Relaxed structures: Li2O

In Li2O, every Li atom was replaced by Na, K or Ag. Each began in the structure of Li2O, and the atoms and the lattice relaxed within its symmetry.

Li2O (Pnma), relaxed in r2SCAN (VASP):
{"group": "Pnma", "cell": {"a": 5.044, "b": 3.096, "c": 5.821}, "sites": [["Li", "4c", 0.0055, 0.25, 0.8412], ["Li", "4c", 0.1412, 0.25, 0.4193], ["O", "4c", 0.247, 0.75, 0.5981]]}

Li2O (Pnma), relaxed in LDA (Quantum ESPRESSO):
{"group": "Pnma", "cell": {"a": 4.961, "b": 3.035, "c": 5.727}, "sites": [["Li", "4c", 0.0098, 0.25, 0.8406], ["Li", "4c", 0.1414, 0.25, 0.4201], ["O", "4c", 0.2462, 0.75, 0.6]]}

Na2O (Pnma), relaxed in r2SCAN (VASP):
{"group": "Pnma", "cell": {"a": 6.014, "b": 3.656, "c": 6.996}, "sites": [["Na", "4c", 0.0142, 0.25, 0.8356], ["Na", "4c", 0.1452, 0.25, 0.4225], ["O", "4c", 0.246, 0.75, 0.6056]]}

K2O (Pnma), relaxed in LDA (Quantum ESPRESSO):
{"group": "Pnma", "cell": {"a": 6.588, "b": 4.144, "c": 7.856}, "sites": [["K", "4c", 0.0126, 0.25, 0.8348], ["K", "4c", 0.1433, 0.25, 0.4179], ["O", "4c", 0.2462, 0.25, 0.1]]}

Ag2O (Pnma), unstable to distortion according to a learned potential, relaxed in r2SCAN (VASP):
{"group": "Pnma", "cell": {"a": 6.986, "b": 3.076, "c": 8.061}, "sites": [["Ag", "4c", 0.0102, 0.25, 0.7985], ["Ag", "4c", 0.1879, 0.25, 0.4719], ["O", "4c", 0.2491, 0.75, 0.6948]]}

Ag2O (Pnma), unstable to distortion according to a learned potential, relaxed in PBEsol (VASP):
{"group": "Pnma", "cell": {"a": 6.945, "b": 3.004, "c": 7.965}, "sites": [["Ag", "4c", 0.0118, 0.25, 0.8066], ["Ag", "4c", 0.1808, 0.25, 0.4727], ["O", "4c", 0.2496, 0.75, 0.6963]]}
